Relaxed point defects in Al2SiO5 (P-1)

Each is one defect in a periodic cell, named by the atoms that it adds and removes. Nearby atoms may have rearranged, and its site needn't be the most stable one. Unless it was free, the lattice is the bulk crystal's, which may come from another functional.

One Si vacancy (Al32O80Si15), relaxed in r2SCAN:
127
Lattice="3.8847 7.2418 5.4606 -2.1492 -0.6139 10.9173 6.0687 -8.4639 16.3751" pbc="T T T"
O 1.245 0.717 4.134
Si 2.718 4.771 4.401
Al 1.782 -2.559 5.199
O 1.246 -0.899 5.284
O 2.936 3.844 5.723
Al -0.207 -0.991 6.297
O 2.77 -2.203 6.846
O 1.66 1.725 6.792
O 3.116 6.021 7.258
Al 3.64 4.25 7.488
Al 1.386 -2.69 7.962
O 0.621 -0.876 8.013
O 3.284 -0.065 8.37
Al 2.509 1.763 8.415
O 2.241 3.714 8.588
O 4.92 4.249 8.939
Si 0.135 -0.032 9.294
O 2.267 -2.613 9.601
O 1.184 1.202 9.58
Si 3.829 -3.062 9.887
O 3.61 1.811 9.934
Si 1.658 4.499 9.892
Al 4.17 0.049 10.018
O 2.494 5.864 10.194
Al 0.717 -2.844 10.644
O 0.067 -1.079 10.56
O 3.94 -4.055 11.171
Al 2.144 1.645 11.184
O 1.773 3.48 11.16
O 2.738 -0.156 11.275
O 5.291 0.452 11.623
O 4.153 4.438 11.949
O 0.555 1.352 12.248
O 1.638 -2.431 12.281
Si 2.698 -1.19 12.533
O 4.176 -1.864 12.743
O 2.017 5.683 12.72
Al 4.734 -3.646 12.864
O 2.923 2.056 12.883
Al 2.563 3.919 12.864
O 5.56 2.599 13.28
Al 0.442 -3.233 13.428
O 2.154 -0.385 13.836
Al 1.451 1.453 13.845
O 3.322 -4.154 14.013
O 1.154 3.393 14.016
O 5.966 -3.604 14.388
Al 4.153 2.107 14.419
O 3.787 3.944 14.448
O 4.683 0.328 14.556
Si 6.179 -0.342 14.762
O 1.226 -2.951 15.022
O 0.114 1.091 15.062
Si 2.784 -3.372 15.333
O 4.706 -6.027 15.372
O 2.53 1.509 15.386
Al 3.078 -0.251 15.481
O 1.392 5.561 15.602
O 3.586 -1.986 15.654
O 6.128 -1.393 16.008
Al 6.732 -3.186 16.092
O 4.897 2.537 16.166
Al 3.24 -6.203 16.643
O 2.884 -4.364 16.608
O 1.671 -0.443 16.732
Al 1.096 1.36 16.687
O 6.41 -7.422 17.065
O 4.221 0.13 17.063
Al 2.413 5.921 17.074
O 5.262 -3.353 17.343
Al 4.702 -1.608 17.259
Si 5.074 1.476 17.386
O 3.147 4.344 17.508
O 7.694 -2.731 17.69
O 6.626 1.063 17.691
Si 1.599 -1.513 17.969
O 3.104 -2.162 18.177
O 3.991 -5.766 18.326
Al 3.627 -3.936 18.333
O 1.869 1.777 18.364
O 6.661 -5.205 18.689
O 4.51 2.218 18.724
Al 6.366 -3.29 18.852
O 5.592 -1.46 18.906
O 8.256 -0.676 19.261
Al 7.497 1.145 19.317
O 2.234 -4.449 19.493
O 5.629 -7.445 19.818
Al 5.241 -5.718 19.839
O 4.877 -3.883 19.848
Al 3.062 1.769 19.91
O 3.622 0.011 20.024
Si 5.115 -0.649 20.226
O 7.242 -3.23 20.487
O 6.167 0.591 20.49
O 3.594 -6.312 20.852
Al 9.123 -0.526 20.882
O 2.506 -2.299 21.135
O 5.064 -1.693 21.477
O 6.028 -5.318 21.56
Al 5.654 -3.486 21.552
O 3.85 2.207 21.594
Al 2.189 -6.527 22.084
O 7.736 -0.753 22.173
O 5.332 -7.709 22.499
Al 3.634 -1.901 22.727
Si 6.168 -6.344 22.817
O 4.195 -3.658 22.809
Si 3.973 1.213 22.88
O 6.639 -3.038 23.159
O 5.533 0.774 23.164
Si 7.674 -1.784 23.44
O 2.948 -6.101 23.791
O 5.593 -5.556 24.137
Al 5.308 -3.611 24.319
O 4.513 -1.774 24.366
O 7.158 -0.981 24.743
Al 6.41 0.843 24.794
Al 4.2 -6.055 25.301
O 4.716 -7.833 25.457
O 6.167 -3.546 25.947
O 5.064 0.29 25.951
Al 8.15 -0.825 26.367
O 4.945 -5.654 27.033
O 6.664 -1.064 27.62
Si 5.067 -6.646 28.327
Si 6.609 -2.11 28.862
